Relaxed surfaces of N5Ti3Sc3 (C2/m)

Miller indices refer to the conventional cell with roughly a = 5.3 Å, b = 9.2 Å, c = 10.2 Å, beta = 100.0°. A slab's termination, or an adsorbate's site, needn't be the most stable one. Unless it was free, the lattice is the bulk crystal's, which may come from another functional.

A (101) slab (50 N, 30 Sc and 30 Ti atoms), relaxed in PBEsol:
110
Lattice="9.189 0 0 0 12.2706 0 0 0 23.7608" pbc="T T F"
N 3.066 9.195 7.449
N 6.123 9.195 7.449
N 0 5.926 7.523
N 3.083 5.872 7.472
N 6.106 5.872 7.472
Sc 1.528 7.655 7.509
Sc 4.595 7.683 7.512
Sc 7.661 7.655 7.509
N 0 9.194 7.457
Sc 4.595 10.758 7.538
N 0 0.109 7.61
N 3.061 0.161 7.596
N 6.128 0.161 7.596
N 0 3.003 7.557
Sc 1.537 10.784 7.578
Sc 7.652 10.784 7.578
Ti 1.421 4.508 7.724
Ti 7.768 4.508 7.724
Ti 4.595 4.668 7.659
Ti 4.595 1.428 7.796
Ti 1.406 1.49 7.811
Ti 7.783 1.49 7.811
N 1.535 7.662 9.629
N 4.595 7.665 9.636
N 7.654 7.662 9.629
Ti 0 3.1 9.726
N 1.527 4.496 9.689
N 4.595 4.502 9.657
N 7.662 4.496 9.689
Sc 0 6.135 9.741
Sc 3.051 6.106 9.712
Sc 6.138 6.106 9.712
Sc 0 9.22 9.679
Sc 3.063 9.248 9.701
Sc 6.126 9.248 9.701
N 1.537 10.831 9.736
N 4.595 10.819 9.723
N 7.652 10.831 9.736
Ti 3.15 12.268 9.712
Ti 6.039 12.268 9.712
N 4.595 1.512 9.791
Ti 3.143 3.008 9.813
Ti 6.046 3.008 9.813
Ti 0 12.2 9.807
Ti 4.595 1.598 11.831
N 0 2.958 11.846
N 3.06 2.955 11.85
N 6.129 2.955 11.85
Ti 1.44 10.773 11.798
Ti 7.749 10.773 11.798
N 0 0 11.88
Sc 1.531 4.549 11.877
Sc 7.658 4.549 11.877
Sc 4.595 4.587 11.906
N 0 6.135 11.88
N 3.066 6.135 11.88
N 6.124 6.135 11.88
Sc 1.531 7.721 11.884
Sc 4.595 7.683 11.855
Sc 7.658 7.721 11.884
N 0 9.312 11.915
N 3.06 9.316 11.911
N 6.129 9.316 11.911
Ti 4.595 10.672 11.929
Ti 1.44 1.497 11.963
Ti 7.749 1.497 11.963
Ti 3.143 9.263 13.948
Ti 6.046 9.263 13.948
Ti 3.15 0.003 14.049
Ti 6.039 0.003 14.049
Ti 0 0.07 13.953
N 1.537 1.44 14.025
N 7.652 1.44 14.025
N 4.595 1.451 14.038
Sc 0 6.135 14.02
Sc 3.051 6.165 14.048
Sc 6.138 6.165 14.048
Ti 0 9.171 14.034
N 4.595 10.759 13.969
Sc 3.063 3.023 14.06
Sc 6.126 3.023 14.06
Sc 0 3.05 14.082
N 1.535 4.608 14.132
N 4.595 4.606 14.125
N 7.654 4.608 14.132
N 1.527 7.774 14.072
N 4.595 7.768 14.104
N 7.662 7.774 14.072
Ti 1.406 10.78 15.95
Ti 7.783 10.78 15.95
Ti 1.421 7.762 16.037
Ti 7.768 7.762 16.037
Ti 4.595 10.843 15.964
Ti 4.595 7.603 16.102
Sc 1.537 1.487 16.183
Sc 4.595 1.513 16.223
Sc 7.652 1.487 16.183
Sc 4.595 4.587 16.249
N 0 6.345 16.237
N 0 9.267 16.204
N 3.061 12.11 16.165
N 6.128 12.11 16.165
N 0 12.161 16.151
N 0 3.076 16.303
N 3.066 3.076 16.312
N 6.123 3.076 16.312
Sc 1.528 4.615 16.252
Sc 7.661 4.615 16.252
N 3.083 6.399 16.289
N 6.106 6.399 16.289

A (13-3) slab (50 N, 30 Sc and 30 Ti atoms), relaxed in PBEsol:
110
Lattice="9.1902 0 0 3.0664 12.272 0 0 0 23.7607" pbc="T T F"
N 3.068 3.078 7.45
N 6.124 3.075 7.45
Sc 4.595 1.525 7.537
N 9.192 3.073 7.457
Sc 1.54 4.614 7.51
Sc 4.591 4.623 7.517
Sc 7.657 4.578 7.503
N 3.066 6.343 7.526
N 6.148 6.396 7.471
N 9.172 6.4 7.469
Sc 1.539 1.485 7.579
Sc 7.653 1.475 7.582
N 3.065 9.266 7.56
N 6.128 12.111 7.595
N 9.195 12.111 7.597
N 3.067 12.162 7.613
Ti 7.66 7.601 7.654
Ti 4.486 7.763 7.726
Ti 10.835 7.763 7.722
Ti 4.473 10.78 7.814
Ti 7.66 10.848 7.796
Ti 10.851 10.779 7.813
N 1.53 4.609 9.629
N 4.599 4.61 9.637
N 7.66 4.606 9.629
Ti 3.152 0.004 9.713
Ti 6.04 0.003 9.714
N 1.538 1.44 9.737
N 7.654 1.44 9.738
N 4.596 1.452 9.725
Sc 3.065 3.018 9.703
Sc 6.128 3.023 9.701
Sc 9.191 3.055 9.678
Sc 3.062 6.136 9.741
Sc 6.121 6.165 9.712
Sc 9.201 6.164 9.711
N 4.592 7.774 9.692
N 7.66 7.769 9.652
N 10.728 7.774 9.688
Ti 3.065 9.17 9.728
Ti 9.192 0.07 9.809
Ti 6.208 9.263 9.812
Ti 9.113 9.263 9.812
N 7.66 10.76 9.791
Ti 1.443 1.498 11.799
Ti 7.751 1.495 11.799
N 3.067 9.314 11.844
N 6.125 9.316 11.849
N 9.195 9.315 11.85
Ti 7.66 10.668 11.832
N 0 0 11.88
Ti 4.596 1.604 11.929
N 3.061 2.957 11.911
N 6.132 2.956 11.912
N 9.19 2.958 11.917
Sc 1.53 4.55 11.884
Sc 4.598 4.587 11.866
Sc 7.662 4.553 11.875
N 3.066 6.132 11.893
N 6.128 6.136 11.88
N 9.191 6.14 11.868
Sc 4.595 7.719 11.886
Sc 7.659 7.685 11.895
Sc 10.726 7.722 11.876
Ti 4.505 10.777 11.962
Ti 10.814 10.774 11.962
Ti 3.144 3.009 13.948
Ti 6.049 3.009 13.949
N 4.597 1.512 13.969
Ti 9.192 3.102 14.033
Sc 3.056 6.108 14.05
Sc 6.136 6.107 14.049
Sc 9.194 6.136 14.02
N 4.602 10.832 14.023
N 7.66 10.82 14.035
N 10.719 10.832 14.024
Ti 3.064 12.202 13.952
Ti 6.217 12.269 14.047
Ti 9.105 12.268 14.047
N 1.529 4.498 14.072
N 4.597 4.503 14.109
N 7.665 4.498 14.069
N 4.597 7.666 14.132
N 7.657 7.662 14.123
N 10.727 7.663 14.132
Sc 3.065 9.217 14.083
Sc 6.128 9.249 14.06
Sc 9.192 9.254 14.058
Ti 1.406 1.493 15.947
Ti 7.784 1.492 15.947
Ti 4.596 1.424 15.965
Ti 1.422 4.509 16.038
Ti 7.771 4.509 16.035
N 9.19 0.11 16.147
Ti 4.597 4.671 16.107
N 3.061 0.161 16.164
N 6.128 0.161 16.165
N 9.191 3.006 16.201
N 9.191 5.929 16.234
Sc 7.666 7.649 16.244
Sc 7.662 10.747 16.224
Sc 4.603 10.797 16.179
Sc 10.718 10.787 16.182
N 3.085 5.872 16.291
N 6.109 5.876 16.29
Sc 4.6 7.694 16.258
Sc 10.717 7.658 16.251
N 3.065 9.199 16.303
N 6.133 9.197 16.311
N 9.188 9.194 16.311
